Relaxed structures from a DFT study of gaseous SiF3(NHMe); name: trifluoro(methylamino)silane

They can include metastable forms and fragments. An ion may have rearranged or come apart. Learned potentials proposed many of the starting structures.

The neutral form of SiF3(NHMe) (1 C, 3 F, 4 H, 1 N and 1 Si atoms, singlet), relaxed in ωB97X-D3(BJ):
10
pbc="F F F"
Si 0.935 0.977 -0.18
F 0.957 0.959 -1.762
F 0.202 2.334 0.19
F 2.412 1.084 0.374
C -1.078 -0.925 0.018
N 0.22 -0.404 0.434
H -1.856 -0.734 0.763
H -1.382 -0.447 -0.915
H -1.024 -2.001 -0.169
H 0.615 -0.843 1.249

The cation of SiF3(NHMe) (1 C, 3 F, 4 H, 1 N and 1 Si atoms, charge +1, doublet), relaxed in ωB97X-D3(BJ):
10
pbc="F F F"
Si 0.323 -0.757 1.266
F -1.208 -0.871 1.494
F 1.007 -2.099 0.897
F 1.078 0.047 2.356
C -0.584 0.609 -1.127
N 0.469 0.266 -0.233
H -0.313 0.257 -2.138
H -1.538 0.202 -0.804
H -0.622 1.708 -1.221
H 1.388 0.637 -0.49

The anion of SiF3(NHMe) (1 C, 3 F, 4 H, 1 N and 1 Si atoms, charge -1, doublet), relaxed in ωB97X-D3(BJ):
10
pbc="F F F"
Si 1.221 0.832 -0.403
F 0.305 0.881 -1.839
F 0.715 2.329 0.088
F 2.416 0.715 0.814
C -1.088 -0.827 0.012
N 0.258 -0.424 0.34
H -1.86 -0.319 0.614
H -1.287 -0.59 -1.034
H -1.234 -1.91 0.142
H 0.553 -0.686 1.267
